Relaxed surfaces of Pt3Ta19Zn8 (Cm)

Miller indices refer to the conventional cell with roughly a = 13.9 Å, b = 13.9 Å, c = 5.1 Å, beta = 90.0°. A slab's termination, or an adsorbate's site, needn't be the most stable one. Unless it was free, the lattice is the bulk crystal's, which may come from another functional.

A (110) slab (6 Pt, 38 Ta and 16 Zn atoms), relaxed in r2SCAN with the first 32 atoms held:
60
Lattice="5.166 0 0 0.0397 9.768 0 0 0 34.3209" pbc="T T F"
Zn 2.621 5.564 12.183
Zn 0.046 0.68 12.38
Ta 1.331 3.14 12.937
Ta 3.903 3.115 12.931
Ta 2.608 0.353 13.475
Ta 0.024 5.927 13.691
Zn 2.621 7.434 14.059
Ta 0.044 8.534 14.39
Pt 2.633 4.909 14.706
Ta 0.057 1.316 15.083
Zn 2.626 2.394 15.379
Ta 0.079 3.949 15.663
Ta 2.61 9.463 16.031
Ta 1.331 6.672 16.481
Ta 3.903 6.677 16.506
Zn 0.043 9.119 17.103
Zn 2.626 4.228 17.218
Ta 1.245 1.787 17.817
Pt 3.821 1.791 17.813
Ta 0.057 4.519 18.297
Ta 2.677 8.748 18.601
Zn 0.046 7.221 18.943
Ta 2.608 6.124 19.266
Pt 5.182 9.765 19.601
Ta 2.57 3.566 19.915
Zn 5.17 2.493 20.255
Ta 2.637 0.993 20.621
Ta 5.17 5.203 20.849
Ta 1.324 8.031 21.329
Ta 3.912 7.97 21.39
Zn 2.582 5.531 21.951
Zn 0.007 0.646 22.148
Zn 2.72 4.229 7.505
Ta 1.323 1.834 8.245
Pt 3.875 1.955 8.376
Ta 0.17 4.432 8.556
Ta 2.747 8.872 9.01
Zn 0.092 7.238 9.061
Ta 2.652 6.22 9.477
Pt 0.105 9.723 9.687
Ta 2.618 3.665 10.124
Zn 0.083 2.518 10.583
Ta 2.632 1.02 10.884
Ta 0.04 5.254 11.028
Ta 1.364 8.045 11.562
Ta 3.94 8.004 11.589
Ta 1.283 3.109 22.727
Ta 3.868 3.074 22.706
Ta 2.571 0.347 23.253
Ta 5.151 5.86 23.431
Zn 2.584 7.392 23.744
Ta 5.176 8.52 24.188
Pt 2.596 4.809 24.624
Ta 5.16 1.311 24.841
Zn 2.578 2.328 25.253
Ta 5.166 3.938 25.297
Ta 2.612 9.301 25.768
Ta 1.274 6.711 26.059
Ta 3.906 6.721 26.083
Zn 5.195 9.084 26.856

A (110) slab (6 Pt, 38 Ta and 16 Zn atoms), relaxed in r2SCAN with the first 33 atoms held:
60
Lattice="5.166 0 0 0.0397 9.768 0 0 0 33.9556" pbc="T T F"
Ta 1.331 3.14 11.857
Ta 3.903 3.115 11.852
Ta 2.608 0.353 12.396
Ta 0.024 5.927 12.612
Zn 2.621 7.434 12.98
Ta 0.044 8.534 13.311
Pt 2.633 4.909 13.627
Ta 0.057 1.316 14.004
Zn 2.626 2.394 14.299
Ta 0.079 3.949 14.584
Ta 2.61 9.463 14.951
Ta 1.331 6.672 15.402
Ta 3.903 6.677 15.426
Zn 0.043 9.119 16.023
Zn 2.626 4.228 16.139
Ta 1.245 1.787 16.738
Pt 3.821 1.791 16.733
Ta 0.057 4.519 17.218
Ta 2.677 8.748 17.522
Zn 0.046 7.221 17.864
Ta 2.608 6.124 18.186
Pt 5.182 9.765 18.522
Ta 2.57 3.566 18.835
Zn 5.17 2.493 19.176
Ta 2.637 0.993 19.542
Ta 5.17 5.203 19.77
Ta 1.324 8.031 20.25
Ta 3.912 7.97 20.311
Zn 2.582 5.531 20.871
Zn 0.007 0.646 21.068
Ta 1.291 3.106 21.625
Ta 3.863 3.082 21.62
Ta 2.569 0.32 22.164
Ta 0.053 4.644 7.544
Zn 0.06 7.256 8.022
Ta 2.644 8.809 8.079
Ta 2.64 6.143 8.403
Pt 0.056 9.723 8.728
Ta 2.619 3.679 9.136
Zn 0.038 2.467 9.303
Ta 2.615 1.039 9.842
Ta 0.047 5.204 9.971
Ta 3.935 8.031 10.529
Ta 1.36 8.052 10.526
Zn 2.627 5.587 11.111
Zn 0.031 0.691 11.297
Ta 5.176 5.802 22.433
Zn 2.586 7.416 22.733
Ta 5.189 8.452 23.104
Pt 2.608 4.883 23.389
Ta 0.005 1.278 23.762
Zn 2.512 2.39 23.958
Ta 0.031 3.904 24.572
Ta 2.576 9.386 24.8
Ta 1.297 6.674 25.103
Ta 3.889 6.667 25.075
Zn 5.16 9.072 25.865
Zn 2.599 4.214 25.951
Pt 3.823 1.807 26.105
Ta 1.209 1.758 26.27

A (100) slab (6 Pt, 38 Ta and 16 Zn atoms), relaxed in r2SCAN with the first 19 atoms held:
60
Lattice="5.166 0 0 0 13.7905 0 0 0 28.5905" pbc="T T F"
Ta 0.004 4.559 12.868
Ta 0.004 9.231 12.868
Ta 1.245 0 13.148
Pt 3.821 0 13.141
Ta 2.57 2.742 13.368
Zn 2.582 5.571 13.414
Zn 2.582 8.22 13.414
Ta 2.57 11.049 13.368
Ta 5.151 6.895 14.222
Zn 0.004 2.225 14.369
Zn 0.004 11.565 14.369
Pt 5.142 0 15.675
Ta 2.637 1.426 15.689
Ta 1.291 4.393 15.664
Ta 3.863 4.372 15.677
Pt 2.594 6.895 15.659
Ta 1.291 9.397 15.664
Ta 3.863 9.418 15.677
Ta 2.637 12.365 15.689
Zn 5.071 4.627 7.599
Zn 5.071 9.163 7.599
Pt 2.641 0 8.744
Pt 0.034 6.895 8.698
Ta 3.944 2.348 8.794
Ta 2.511 5.497 8.813
Ta 2.511 8.293 8.813
Ta 3.944 11.443 8.794
Ta 1.37 2.617 8.901
Ta 1.37 11.173 8.901
Ta 0.15 0 9.882
Zn 5.135 4.642 10.159
Zn 5.135 9.148 10.159
Zn 2.638 1.283 11.024
Zn 2.638 12.507 11.024
Ta 2.591 4.06 11.072
Ta 2.591 9.73 11.072
Ta 1.286 6.895 11.227
Ta 3.847 6.895 11.171
Ta 0.056 2.229 11.528
Ta 0.056 11.561 11.528
Zn 0.011 2.268 17.027
Ta 0 6.895 17.024
Zn 0.011 11.522 17.027
Zn 2.537 5.572 17.835
Zn 2.537 8.219 17.835
Ta 2.578 2.857 18.071
Ta 2.578 10.933 18.071
Ta 1.278 0 18.159
Ta 3.852 0 18.218
Ta 0.015 4.597 18.565
Ta 0.015 9.193 18.565
Ta 5.15 2.279 19.793
Pt 3.71 6.895 19.755
Ta 5.15 11.512 19.793
Ta 1.07 6.895 19.867
Ta 2.737 4.34 20.221
Ta 2.737 9.45 20.221
Zn 2.572 1.33 20.421
Zn 2.572 12.46 20.421
Ta 0.005 0 20.839

A (001) slab (6 Pt, 38 Ta and 16 Zn atoms), relaxed in r2SCAN with the first 26 atoms held:
60
Lattice="9.7681 0 0 0.0334 9.7681 0 0 0 25.3124" pbc="T T F"
Ta 6.192 0.306 11.367
Ta 8.764 1.012 11.447
Zn 4.227 2.342 11.378
Ta 9.438 3.635 11.392
Zn 2.357 4.219 11.378
Pt 4.882 4.866 11.403
Zn 7.396 5.538 11.409
Ta 0.328 6.191 11.367
Zn 5.563 7.377 11.409
Ta 1.042 8.761 11.447
Ta 3.667 9.425 11.392
Pt 7.995 7.967 12.616
Ta 1.783 1.776 12.697
Ta 6.671 3.086 12.673
Ta 3.108 6.66 12.673
Zn 7.254 0.636 13.972
Ta 4.544 1.231 13.964
Zn 9.101 2.529 13.99
Ta 3.854 3.84 13.952
Ta 1.246 4.539 13.964
Ta 8.464 5.232 14.009
Ta 5.832 5.812 14.022
Zn 0.661 7.252 13.972
Ta 5.261 8.446 14.009
Zn 2.56 9.092 13.99
Pt 9.784 9.75 13.952
Ta 6.338 3.4 7.63
Ta 3.421 6.327 7.63
Pt 7.577 7.552 7.669
Zn 7.222 0.708 8.651
Zn 0.733 7.22 8.651
Zn 9.053 2.557 8.789
Zn 2.588 9.044 8.789
Ta 4.519 1.261 8.894
Ta 1.276 4.515 8.894
Ta 8.485 5.277 8.883
Ta 5.834 5.814 8.86
Ta 5.306 8.467 8.883
Pt 9.787 9.753 8.851
Ta 3.874 3.861 8.97
Ta 1.69 1.684 9.989
Ta 8.131 8.103 10.046
Ta 6.639 3.07 10.086
Ta 3.093 6.629 10.086
Ta 1.731 1.725 15.276
Ta 6.599 3.134 15.406
Ta 3.156 6.588 15.406
Ta 8.043 8.015 15.391
Ta 6.126 0.338 16.405
Ta 8.747 0.99 16.359
Ta 0.359 6.125 16.405
Ta 1.02 8.744 16.359
Ta 9.402 3.564 16.467
Pt 4.863 4.846 16.51
Ta 3.596 9.39 16.467
Zn 4.139 2.304 16.587
Zn 2.318 4.131 16.587
Zn 7.409 5.568 16.582
Zn 5.593 7.39 16.582
Ta 1.432 1.427 17.738

A (310) slab (9 Pt, 57 Ta and 24 Zn atoms), relaxed in r2SCAN with the first 42 atoms held:
90
Lattice="5.166 0 0 0.0397 21.8122 0 0 0 29.2706" pbc="T T F"
Zn 0.043 11.257 11.73
Zn 2.626 0.251 11.788
Ta 2.677 7.376 11.824
Zn 2.621 14.733 11.886
Ta 0.097 20.967 12.007
Pt 0.016 8.732 12.263
Ta 0.044 18.377 12.53
Zn 2.626 2.714 12.612
Ta 2.677 10.08 12.729
Zn 2.621 17.245 12.726
Zn 0.046 6.163 12.814
Ta 5.19 15.733 13.072
Ta 0.057 3.459 13.446
Ta 2.608 5.327 13.594
Ta 1.331 12.902 13.646
Ta 2.61 19.942 13.58
Ta 3.903 12.878 13.652
Ta 1.245 0.8 14.241
Pt 3.821 0.802 14.235
Zn 0.046 10.453 14.249
Pt 2.633 15.277 14.435
Ta 1.324 7.956 14.584
Ta 3.912 7.929 14.667
Zn 0.043 20.115 14.693
Ta 1.331 17.648 15.233
Ta 2.57 3.33 15.32
Ta 3.903 17.664 15.252
Ta 5.17 5.213 15.422
Ta 2.608 10.652 15.375
Ta 0.079 14.847 15.721
Zn 5.17 2.523 16.105
Zn 2.626 13.33 16.163
Ta 2.677 20.454 16.199
Zn 2.582 5.999 16.26
Ta 0.057 12.233 16.381
Pt 5.142 -0.001 16.638
Ta 5.17 9.643 16.904
Zn 2.626 15.792 16.986
Ta 2.637 1.346 17.103
Zn 2.582 8.511 17.1
Zn 0.046 19.241 17.188
Ta 5.151 6.999 17.446
Ta 2.655 16.275 7.727
Pt 0.068 17.409 7.977
Zn 2.725 11.365 8.318
Zn 0.1 14.817 8.361
Ta 2.608 18.714 8.412
Ta 0.15 12.048 9.114
Ta 2.687 14.079 9.159
Ta 2.606 6.793 9.335
Ta 3.943 21.778 9.377
Ta 1.39 21.491 9.488
Zn 5.182 19.199 9.833
Pt 3.987 9.601 9.913
Ta 1.449 9.455 10.04
Pt 2.622 2.231 10.087
Zn 5.178 7.03 10.218
Ta 1.354 16.673 10.301
Ta 3.935 16.668 10.304
Ta 1.333 4.629 10.898
Ta 3.857 4.601 10.851
Ta 2.588 12.077 10.876
Ta 0.031 13.903 10.987
Ta 2.65 19.403 10.962
Ta 0.099 1.834 11.159
Ta 0.086 16.558 17.876
Ta 3.858 4.117 18.038
Ta 1.28 4.156 18.028
Ta 2.613 18.372 17.972
Ta 2.591 11.215 18.068
Pt 3.855 13.913 18.446
Ta 1.237 13.874 18.515
Zn 0.015 1.723 18.599
Pt 2.576 6.6 18.916
Ta 1.309 21.065 18.968
Ta 3.874 21.067 19.023
Zn 5.146 11.473 19.123
Ta 1.259 8.986 19.429
Ta 3.882 8.953 19.442
Ta 2.43 16.356 19.632
Ta 5.139 18.32 19.831
Ta 2.575 2.01 19.863
Ta 5.161 6.112 19.921
Zn 5.001 15.534 20.317
Zn 2.571 4.659 20.545
Ta 5.152 3.517 20.617
Zn 2.558 19.031 20.687
Ta 5.134 0.868 21.159
Ta 5.159 20.202 21.498
Zn 2.573 21.524 21.467

A (201) slab (9 Pt, 57 Ta and 24 Zn atoms), relaxed in r2SCAN with the first 32 atoms held:
90
Lattice="11.0686 0 0 2.4776 10.7877 0 0 0 26.779" pbc="T T F"
Ta 8.954 7.13 11.073
Pt 11.131 8.864 11.578
Ta 13.312 10.601 12.087
Zn 2.544 0.332 12.301
Zn 0.893 2.405 12.301
Ta 10.177 4.599 12.264
Ta 6.761 8.889 12.264
Zn 8.065 0.5 12.407
Ta 5.165 4.114 12.434
Zn 2.293 7.749 12.407
Ta 5.29 1.015 12.622
Ta 2.173 4.929 12.622
Pt 7.739 6.163 13.127
Ta 7.499 3.071 13.292
Ta 4.672 6.621 13.292
Pt 3.117 2.482 13.66
Ta 10.776 6.759 13.713
Ta 9 8.99 13.713
Ta 9.774 1.955 14.041
Ta 4.093 9.088 14.041
Ta 12.045 9.592 14.096
Ta 4.102 0.041 14.685
Ta 0.959 3.989 14.685
Ta 1.015 0.809 14.839
Zn 9.258 4.528 14.943
Zn 6.485 8.009 14.943
Zn 5.339 2.592 15.011
Zn 3.721 4.623 15.011
Ta 7.149 0.467 15.058
Ta 2.056 6.863 15.058
Ta 6.524 5.196 15.201
Pt 8.701 6.929 15.706
Pt 13.288 10.582 7.854
Ta 2.36 1.879 8.203
Zn 5.07 2.336 8.173
Zn 3.411 4.418 8.173
Zn 10.53 2.406 8.277
Zn 4.702 9.724 8.277
Ta 6.493 0.042 8.42
Ta 1.494 6.319 8.42
Ta 7.876 2.963 8.555
Ta 7.586 6.041 8.562
Ta 4.651 7.013 8.555
Pt 10.209 8.13 9.002
Ta 9.851 5.017 9.223
Ta 7.094 8.478 9.223
Pt 5.599 4.458 9.501
Ta 8.848 0.156 9.586
Ta 2.132 8.588 9.586
Ta 4.042 0.206 9.87
Ta 0.929 0.739 9.948
Ta 1.105 3.893 9.87
Ta 6.544 1.965 10.53
Ta 3.38 5.938 10.53
Ta 3.442 2.741 10.713
Ta 9.533 2.419 10.924
Zn 11.665 6.444 10.908
Ta 4.491 8.749 10.924
Zn 8.892 9.926 10.908
Zn 7.757 4.523 10.953
Zn 6.145 6.548 10.953
Ta 10.89 8.672 16.252
Zn 9.52 0.479 16.374
Ta 7.787 2.677 16.405
Ta 4.352 6.99 16.405
Zn 2.597 9.171 16.374
Ta 2.734 2.177 16.536
Zn 10.942 5.865 16.458
Zn 8.165 9.352 16.458
Ta 10.746 3.036 16.808
Ta 5.365 9.794 16.808
Pt 5.347 4.258 17.311
Ta 5.114 1.111 17.385
Ta 2.227 4.736 17.385
Ta 8.511 4.843 17.71
Ta 6.625 7.211 17.71
Pt 0.61 0.485 17.798
Ta 12.668 7.215 18.163
Ta 9.868 10.731 18.163
Ta 9.528 7.588 18.299
Ta 9.427 1.985 18.761
Ta 4.045 8.744 18.761
Ta 12.144 9.671 18.752
Zn 6.765 2.719 18.932
Zn 4.164 5.985 18.932
Ta 3.84 3.058 18.996
Ta 10.914 4.924 18.966
Ta 7.242 9.535 18.966
Zn 2.778 0.564 19.154
Zn 1.171 2.581 19.154

A (021) slab (9 Pt, 57 Ta and 24 Zn atoms), relaxed in r2SCAN with the first 30 atoms held:
90
Lattice="11.0315 0 0 2.3896 10.8076 0 0 0 26.845" pbc="T T F"
Ta 0.941 0.733 11.584
Zn 9.207 0.17 11.848
Ta 4.014 6.798 11.775
Zn 2.248 8.938 11.84
Zn 3.707 0.072 11.909
Ta 7.492 2.407 11.851
Zn 0.866 3.563 11.901
Ta 8.966 7.165 12.016
Pt 8.809 10.31 12.097
Ta 12.012 6.383 12.161
Ta 6.469 5.192 12.718
Ta 6.656 8.289 12.741
Ta 9.53 4.635 12.801
Ta 5.171 2.414 13.222
Ta 3.394 4.569 13.166
Pt 11.012 8.837 13.166
Ta 10.095 2.18 13.587
Ta 4.409 9.399 13.568
Ta 2.131 1.687 13.655
Ta 7.627 0.479 14.17
Ta 2.124 7.427 14.224
Zn 4.922 6.844 14.447
Ta 13.149 10.547 14.441
Zn 7.731 3.327 14.487
Zn 8.815 8.753 14.516
Ta 4.655 0.138 14.572
Ta 1.094 4.463 14.576
Zn 10.451 6.677 14.553
Ta 7.686 6.166 14.764
Pt 5.508 4.438 15.261
Zn 10.705 6.89 7.672
Zn 9.048 8.924 7.658
Zn 3.723 8.965 7.841
Ta 11.738 9.363 7.773
Ta 5.335 0.581 7.892
Zn 9.569 1.531 7.885
Ta 1.688 5.083 7.894
Ta 9.461 4.267 8.082
Ta 6.691 5.315 8.07
Pt 6.166 8.159 8.154
Ta 3.992 3.18 8.493
Ta 4.297 6.221 8.723
Ta 7.072 2.774 8.765
Ta 1.038 2.721 9.135
Pt 8.617 6.895 9.121
Ta 2.877 0.466 9.163
Ta 7.668 0.244 9.396
Ta 2.016 7.444 9.423
Ta 13.227 10.571 9.466
Ta 7.571 9.397 9.937
Ta 10.803 5.388 10.021
Zn 5.337 1.399 10.434
Ta 9.73 2.564 10.421
Zn 2.559 4.877 10.403
Ta 10.771 8.64 10.357
Ta 4.65 8.997 10.427
Zn 8.056 4.737 10.485
Zn 6.42 6.789 10.485
Ta 5.288 4.202 10.594
Pt 3.108 2.474 11.144
Ta 3.332 2.666 15.773
Zn 2.248 0.075 15.916
Zn 0.556 2.124 15.927
Ta 9.876 4.319 15.928
Ta 6.382 8.756 15.917
Zn 6.077 2.014 15.992
Zn 3.246 5.479 15.955
Pt 8.869 1.392 16.205
Ta 11.384 9.139 16.186
Ta 3.394 8.33 16.314
Ta 11.891 6.562 16.946
Ta 8.838 7.111 16.912
Ta 9.03 10.252 16.893
Ta 7.593 4.094 17.333
Ta 5.648 6.532 17.273
Pt 0.083 0.051 17.402
Ta 4.357 0.599 17.68
Ta 1.486 4.064 17.683
Ta 4.617 3.67 17.872
Ta 10.018 2.576 18.246
Ta 2.099 1.686 18.317
Ta 4.66 9.391 18.291
Ta 3.254 6.425 18.445
Zn 8.89 0.016 18.63
Ta 6.906 1.84 18.556
Zn 10.124 5.279 18.612
Ta 10.259 8.282 18.621
Zn 7.349 8.789 18.557
Zn 12.939 8.72 18.691
Pt 7.61 6.143 18.962
